Relaxed structures: TiN(001) on InTaO4(010) (wolframite structure)

The metal film is strained to fit the substrate, and the learned potential PET-MAD placed it. DFT then relaxed the substrate's upper half and the film's two nearest planes, with the rest of the film rigid.

The interface (20 In, 52 N, 80 O, 20 Ta and 52 Ti atoms), relaxed in r2SCAN+rVV10:
224
Lattice="-5.0454 -4.8298 0 10.6381 -14.4893 0 0 0 29.5913" pbc="T T F"
O 5.203 -15.742 5.501
O 3.19 -13.233 5.5
O 8.345 -13.233 5.5
O -0.061 -10.913 5.501
O 5.094 -10.913 5.501
O -2.074 -8.403 5.5
O 3.081 -8.403 5.5
O -0.171 -6.083 5.501
O -2.184 -3.574 5.5
O -0.28 -1.253 5.501
In 6.774 -14.488 6.025
In 1.51 -9.658 6.025
In 6.665 -9.658 6.025
In -3.754 -4.828 6.025
In 1.401 -4.828 6.025
Ta 4.251 -16.903 6.626
Ta 4.142 -12.073 6.626
Ta -1.123 -7.243 6.626
Ta 4.032 -7.243 6.626
Ta -1.232 -2.413 6.626
O 5.835 -17.965 7.151
O 7.822 -15.841 7.151
O 5.726 -13.135 7.151
O 2.557 -11.011 7.151
O 7.712 -11.011 7.151
O 0.461 -8.306 7.151
O 5.616 -8.306 7.151
O -2.707 -6.182 7.151
O 2.448 -6.182 7.151
O 0.352 -3.476 7.151
O 5.207 -15.861 8.292
O 3.183 -13.117 8.291
O 8.338 -13.117 8.291
O -0.057 -11.031 8.292
O 5.098 -11.031 8.292
O -2.081 -8.287 8.291
O 3.074 -8.287 8.291
O -0.166 -6.201 8.292
O -2.19 -3.458 8.291
O -0.276 -1.371 8.292
Ta 6.827 -16.905 8.741
Ta 1.563 -12.075 8.741
Ta 6.718 -12.075 8.741
Ta 1.454 -7.245 8.741
Ta 1.344 -2.415 8.741
In 4.195 -14.489 9.555
In 9.35 -14.489 9.555
In -1.07 -9.66 9.555
In 4.085 -9.66 9.555
In -1.179 -4.83 9.555
O 6.075 -18.157 9.925
O 7.578 -15.652 9.925
O 5.966 -13.327 9.925
O 2.313 -10.822 9.925
O 7.468 -10.822 9.925
O 0.702 -8.497 9.925
O 5.857 -8.497 9.925
O -2.951 -5.992 9.925
O 2.204 -5.992 9.925
O 0.592 -3.668 9.925
O 8.515 -13.269 11.131
O 4.919 -10.88 11.131
O -1.9 -8.517 11.239
O -0.35 -5.975 11.241
O 5.009 -15.639 11.279
O 3.381 -13.34 11.28
O -0.287 -10.849 11.304
O -1.961 -3.642 11.304
O 3.296 -8.508 11.363
O -0.498 -1.152 11.364
In 1.497 -9.674 11.565
In -3.744 -4.818 11.568
In 6.813 -14.487 11.672
In 6.621 -9.661 11.673
In 1.399 -4.832 11.737
Ta 4.29 -16.967 12.429
Ta 4.1 -12.013 12.43
Ta -1.123 -7.248 12.433
Ta 4.045 -7.237 12.552
Ta -1.248 -2.424 12.553
O 0.496 -8.363 12.832
O -2.744 -6.133 12.836
O 5.862 -18.028 12.871
O 7.716 -15.92 12.929
O 2.528 -10.951 12.871
O 5.721 -8.226 12.93
O 5.69 -13.208 13.091
O 7.746 -10.941 13.09
O 2.457 -6.166 13.079
O 0.34 -3.498 13.079
O 8.188 -13.346 13.661
O 5.25 -10.803 13.66
O -2.089 -8.204 13.946
O -0.157 -6.295 13.948
O 5.159 -16.002 14.008
O 3.232 -12.974 14.01
O -0.042 -11.044 14.126
O -2.211 -3.447 14.12
O 3.132 -8.298 14.284
O -0.335 -1.368 14.29
Ta 6.719 -12.074 14.353
Ta 6.763 -17.033 14.518
Ta 1.627 -11.941 14.52
Ta 1.293 -7.578 14.538
Ta 1.506 -2.087 14.541
In 4.196 -14.488 15.192
In 3.455 -5.02 15.199
In -0.662 -4.641 15.192
In 9.046 -14.399 15.331
In 4.394 -9.747 15.33
O 5.884 -18.219 15.718
O 7.309 -15.664 15.727
O 2.509 -10.755 15.718
O 0.415 -8.71 15.677
O 6.131 -8.482 15.728
O -2.667 -5.779 15.677
O 7.905 -12.509 15.871
O 5.535 -11.634 15.871
O 1.545 -6.246 15.861
O 1.287 -3.425 15.865
N 9.006 -14.682 17.714
N 4.434 -9.462 17.714
Ti -0.28 -9.131 17.68
Ti -1.964 -5.353 17.671
Ti 5.948 -18.446 17.813
Ti 6.952 -15.529 17.821
Ti 1.445 -13.443 17.82
Ti 8.126 -12.483 17.808
Ti 5.312 -11.66 17.808
N 0.552 -11.324 17.841
Ti 2.443 -10.519 17.812
N -1.123 -7.241 17.789
Ti 0.951 -6.255 17.797
Ti 1.857 -3.39 17.797
N -2.797 -3.157 17.843
N 5.043 -16.49 17.859
N 6.15 -13.576 17.891
N 3.353 -12.483 17.859
N 7.292 -10.566 17.89
N 1.727 -8.321 17.916
Ti 3.674 -7.375 17.948
N -3.97 -6.166 17.916
N 2.774 -5.348 17.95
Ti -0.873 -2.283 17.95
Ti 4.199 -14.487 17.952
N 0.023 -4.301 17.95
N -0.274 -9.258 19.839
N -1.968 -5.223 19.836
N 5.875 -18.569 19.86
Ti 5.054 -16.544 19.926
N 7.011 -15.585 19.858
Ti 8.969 -14.625 19.876
N 4.198 -14.486 19.934
Ti 6.187 -13.531 19.937
N 1.385 -13.387 19.857
N 8.131 -12.615 19.88
Ti 3.34 -12.427 19.926
N 5.309 -11.527 19.88
Ti 0.583 -11.284 19.898
Ti 7.254 -10.612 19.936
N 2.52 -10.403 19.86
Ti 4.471 -9.517 19.875
Ti 1.652 -8.378 19.903
N 3.658 -7.424 19.877
Ti -1.122 -7.238 19.904
N 0.844 -6.321 19.883
Ti -3.895 -6.106 19.903
Ti 2.849 -5.317 19.918
Ti -0.045 -4.334 19.923
N 1.96 -3.332 19.885
Ti -2.824 -3.203 19.899
N -0.856 -2.23 19.878
Ti 5.877 -18.573 21.982
N 5.037 -16.529 21.982
Ti 6.999 -15.601 21.982
N 8.961 -14.672 21.982
Ti 4.198 -14.486 21.982
N 6.16 -13.557 21.982
Ti 1.397 -13.371 21.982
Ti 8.121 -12.628 21.982
N 3.359 -12.443 21.982
Ti 5.32 -11.514 21.982
N 0.558 -11.328 21.982
N 7.282 -10.585 21.982
Ti 2.519 -10.399 21.982
N 4.481 -9.47 21.982
Ti -0.282 -9.285 21.982
N 1.68 -8.356 21.982
Ti 3.642 -7.427 21.982
N -1.121 -7.241 21.982
Ti 0.841 -6.312 21.982
N -3.922 -6.127 21.982
N 2.802 -5.384 21.982
Ti -1.96 -5.198 21.982
N 0.001 -4.269 21.982
Ti 1.963 -3.34 21.982
N -2.8 -3.155 21.982
Ti -0.838 -2.226 21.982
N 5.877 -18.573 24.095
Ti 5.037 -16.529 24.095
N 6.999 -15.601 24.095
Ti 8.961 -14.672 24.095
N 4.198 -14.486 24.095
Ti 6.16 -13.557 24.095
N 1.397 -13.371 24.095
N 8.121 -12.628 24.095
Ti 3.359 -12.443 24.095
N 5.32 -11.514 24.095
Ti 0.558 -11.328 24.095
Ti 7.282 -10.585 24.095
N 2.519 -10.399 24.095
Ti 4.481 -9.47 24.095
N -0.282 -9.285 24.095
Ti 1.68 -8.356 24.095
N 3.642 -7.427 24.095
Ti -1.121 -7.241 24.095
N 0.841 -6.312 24.095
Ti -3.922 -6.127 24.095
Ti 2.802 -5.384 24.095
N -1.96 -5.198 24.095
Ti 0.001 -4.269 24.095
N 1.963 -3.34 24.095
Ti -2.8 -3.155 24.095
N -0.838 -2.226 24.095

The substrate's slab alone (20 In, 80 O and 20 Ta atoms), relaxed in r2SCAN+rVV10:
120
Lattice="-5.0454 -4.8298 0 10.6381 -14.4893 0 0 0 29.5913" pbc="T T F"
O 5.203 -15.742 5.501
O 3.19 -13.233 5.5
O 8.345 -13.233 5.5
O -0.061 -10.913 5.501
O 5.094 -10.913 5.501
O -2.074 -8.403 5.5
O 3.081 -8.403 5.5
O -0.171 -6.083 5.501
O -2.184 -3.574 5.5
O -0.28 -1.253 5.501
In 6.774 -14.488 6.025
In 1.51 -9.658 6.025
In 6.665 -9.658 6.025
In -3.754 -4.828 6.025
In 1.401 -4.828 6.025
Ta 4.251 -16.903 6.626
Ta 4.142 -12.073 6.626
Ta -1.123 -7.243 6.626
Ta 4.032 -7.243 6.626
Ta -1.232 -2.413 6.626
O 5.835 -17.965 7.151
O 7.822 -15.841 7.151
O 5.726 -13.135 7.151
O 2.557 -11.011 7.151
O 7.712 -11.011 7.151
O 0.461 -8.306 7.151
O 5.616 -8.306 7.151
O -2.707 -6.182 7.151
O 2.448 -6.182 7.151
O 0.352 -3.476 7.151
O 5.207 -15.861 8.292
O 3.183 -13.117 8.291
O 8.338 -13.117 8.291
O -0.057 -11.031 8.292
O 5.098 -11.031 8.292
O -2.081 -8.287 8.291
O 3.074 -8.287 8.291
O -0.166 -6.201 8.292
O -2.19 -3.458 8.291
O -0.276 -1.371 8.292
Ta 6.827 -16.905 8.741
Ta 1.563 -12.075 8.741
Ta 6.718 -12.075 8.741
Ta 1.454 -7.245 8.741
Ta 1.344 -2.415 8.741
In 4.195 -14.489 9.555
In 9.35 -14.489 9.555
In -1.07 -9.66 9.555
In 4.085 -9.66 9.555
In -1.179 -4.83 9.555
O 6.075 -18.157 9.925
O 7.578 -15.652 9.925
O 5.966 -13.327 9.925
O 2.313 -10.822 9.925
O 7.468 -10.822 9.925
O 0.702 -8.497 9.925
O 5.857 -8.497 9.925
O -2.951 -5.992 9.925
O 2.204 -5.992 9.925
O 0.592 -3.668 9.925
O 5.001 -15.653 11.269
O 3.388 -13.326 11.269
O 8.543 -13.326 11.269
O -0.263 -10.824 11.269
O 4.892 -10.824 11.269
O -1.877 -8.496 11.269
O 3.278 -8.496 11.269
O -0.372 -5.994 11.269
O -1.986 -3.667 11.269
O -0.482 -1.164 11.269
In 6.772 -14.49 11.653
In 1.508 -9.66 11.653
In 6.662 -9.66 11.653
In -3.757 -4.83 11.653
In 1.398 -4.83 11.653
Ta 4.249 -16.905 12.454
Ta 4.14 -12.075 12.454
Ta -1.124 -7.245 12.454
Ta 4.03 -7.245 12.454
Ta -1.234 -2.415 12.454
O 5.867 -17.948 12.91
O 7.787 -15.862 12.91
O 5.757 -13.118 12.91
O 2.523 -11.032 12.911
O 7.678 -11.032 12.911
O 0.493 -8.288 12.91
O 5.648 -8.288 12.91
O -2.742 -6.202 12.911
O 2.413 -6.202 12.911
O 0.384 -3.458 12.91
O 5.245 -15.842 14.045
O 3.145 -13.138 14.045
O 8.3 -13.138 14.045
O -0.02 -11.012 14.045
O 5.135 -11.012 14.045
O -2.119 -8.308 14.045
O 3.036 -8.308 14.045
O -0.129 -6.182 14.045
O -2.229 -3.479 14.045
O -0.239 -1.352 14.045
Ta 6.827 -16.905 14.574
Ta 1.563 -12.075 14.574
Ta 6.717 -12.075 14.574
Ta 1.453 -7.245 14.574
Ta 1.344 -2.416 14.574
In 4.195 -14.49 15.172
In 9.35 -14.49 15.172
In -1.07 -9.66 15.172
In 4.085 -9.66 15.172
In -1.179 -4.83 15.172
O 5.874 -18.064 15.699
O 7.779 -15.745 15.699
O 5.765 -13.234 15.699
O 2.515 -10.916 15.699
O 7.67 -10.916 15.699
O 0.501 -8.405 15.699
O 5.655 -8.405 15.699
O -2.749 -6.086 15.699
O 2.406 -6.086 15.699
O 0.391 -3.575 15.699

The strained film alone (52 N and 52 Ti atoms), relaxed in r2SCAN+rVV10:
104
Lattice="-5.0454 -4.8298 0 10.6381 -14.4893 0 0 0 29.5913" pbc="T T F"
N 5.179 -16.702 18.031
N 9.102 -14.845 18.031
N 6.301 -13.73 18.031
N 3.5 -12.616 18.031
N 0.699 -11.501 18.031
N 7.423 -10.758 18.031
N 4.622 -9.643 18.031
N 1.821 -8.529 18.031
N -0.98 -7.414 18.031
N -3.78 -6.3 18.031
N 2.944 -5.557 18.031
N 0.143 -4.442 18.031
N -2.658 -3.328 18.031
Ti 6.018 -18.748 18.18
Ti 7.14 -15.776 18.18
Ti 4.339 -14.662 18.18
Ti 1.538 -13.547 18.18
Ti 8.262 -12.804 18.18
Ti 5.461 -11.689 18.18
Ti 2.661 -10.575 18.18
Ti -0.14 -9.46 18.18
Ti 3.783 -7.603 18.18
Ti 0.982 -6.488 18.18
Ti -1.819 -5.373 18.18
Ti 2.104 -3.516 18.18
Ti -0.697 -2.401 18.18
N 6.019 -18.748 20.133
N 7.141 -15.776 20.133
N 4.34 -14.661 20.133
N 1.539 -13.547 20.133
N 8.263 -12.804 20.133
N 5.462 -11.689 20.133
N 2.661 -10.574 20.133
N -0.14 -9.46 20.133
N 3.783 -7.602 20.133
N 0.982 -6.488 20.133
N -1.819 -5.373 20.133
N 2.105 -3.515 20.133
N -0.696 -2.401 20.133
Ti 5.177 -16.704 20.154
Ti 9.1 -14.846 20.154
Ti 6.299 -13.732 20.154
Ti 3.498 -12.617 20.154
Ti 0.698 -11.502 20.154
Ti 7.422 -10.759 20.154
Ti 4.621 -9.645 20.154
Ti 1.82 -8.53 20.154
Ti -0.981 -7.416 20.154
Ti -3.782 -6.301 20.154
Ti 2.942 -5.558 20.154
Ti 0.141 -4.443 20.154
Ti -2.66 -3.329 20.154
Ti 6.019 -18.746 22.227
N 5.18 -16.703 22.227
Ti 7.142 -15.774 22.227
N 9.103 -14.846 22.227
Ti 4.341 -14.66 22.227
N 6.302 -13.731 22.227
Ti 1.54 -13.545 22.227
Ti 8.264 -12.802 22.227
N 3.501 -12.616 22.227
Ti 5.463 -11.688 22.227
N 0.7 -11.502 22.227
N 7.424 -10.759 22.227
Ti 2.662 -10.573 22.227
N 4.624 -9.644 22.227
Ti -0.139 -9.458 22.227
N 1.823 -8.53 22.227
Ti 3.784 -7.601 22.227
N -0.978 -7.415 22.227
Ti 0.983 -6.486 22.227
N -3.779 -6.3 22.227
N 2.945 -5.557 22.227
Ti -1.818 -5.372 22.227
N 0.144 -4.443 22.227
Ti 2.105 -3.514 22.227
N -2.657 -3.328 22.227
Ti -0.696 -2.399 22.227
N 6.019 -18.746 24.339
Ti 5.18 -16.703 24.339
N 7.142 -15.774 24.339
Ti 9.103 -14.845 24.339
N 4.341 -14.66 24.339
Ti 6.302 -13.731 24.339
N 1.54 -13.545 24.339
N 8.264 -12.802 24.339
Ti 3.501 -12.616 24.339
N 5.463 -11.688 24.339
Ti 0.7 -11.502 24.339
Ti 7.424 -10.759 24.339
N 2.662 -10.573 24.339
Ti 4.624 -9.644 24.339
N -0.139 -9.458 24.339
Ti 1.823 -8.53 24.339
N 3.784 -7.601 24.339
Ti -0.978 -7.415 24.339
N 0.983 -6.486 24.339
Ti -3.779 -6.3 24.339
Ti 2.945 -5.557 24.339
N -1.818 -5.372 24.339
Ti 0.144 -4.443 24.339
N 2.105 -3.514 24.339
Ti -2.657 -3.328 24.339
N -0.696 -2.399 24.339
